Tetragonal NaLaBiI from first principles

NaLaBiI was built from NaLaAsI (P4/mmm; itself a randomly generated crystal) by replacing As by Bi.

Method
PBE: plane-wave DFT (VASP), gave the structure
HSE06: hybrid DFT (VASP), at the PBE geometry
PET-OMat-S: machine-learned potential, relaxed for itself
r2SCAN: meta-GGA DFT (VASP), relaxed for itself

Computing times, on virtual CPUs of a shared server
Method | k-points | One run
PBE (VASP) | 7×7×4 | 55 s on 1 CPU
r2SCAN (VASP) | 7×7×4 | 2.4 min on 2 CPUs
HSE06 (VASP) | 4×4×3 | 4.8 min on 2 CPUs
PET-OMat-S | n/a | under 1 s on 1 CPU
One run is the wall time to compute the 4-atom cell from scratch, at fixed geometry with those k-points, plus any analysis of its bands, orbitals and charges, which differs between methods.

Spin-orbit coupling is left out of the properties listed below, though the crystal holds Bi and I. The formation energy's elemental references include the I2 molecule.

Properties
Property | PBE | HSE06 | PET-OMat-S | r2SCAN
Band gap (eV) | 0.05 | 0.22 | n/a | 0.25
Formation energy (eV/atom) | −1.086 | n/a | −1.057 | n/a
Volume per atom (Å³) | 36.24 | n/a | 36.39 | 35.87
Bulk modulus (GPa) | 31 | n/a | 31 | 35
Shear modulus (GPa) | 17 | n/a | 16 | 20
Debye temperature from elasticity (K) | 174 | n/a | 168 | 188
Highest TO phonon at Γ (cm⁻¹) | 113 | n/a | 118 | n/a

The PBE gap is so narrow that the bands may be crossed or inverted. The hybrid PBE0@PBE in the program GPAW has no result, as it needs a gap in the underlying bands, and they have none. G0W0@PBE in the program VASP has no result, as it needs a gap in the underlying bands, and they have none.

Stability
At 0 K, PBE finds no imaginary vibration at the zone centre.

Structure
The crystal is tetragonal (P4/mmm). Its primitive cell in POSCAR format:
NaLaBiI
1.0
4.6543 0 0
0 4.6543 0
0 0 6.6923
Na Bi I La
1 1 1 1
Direct
0.5 0.5 0.5
0.5 0.5 0
0 0 0.5
0 0 0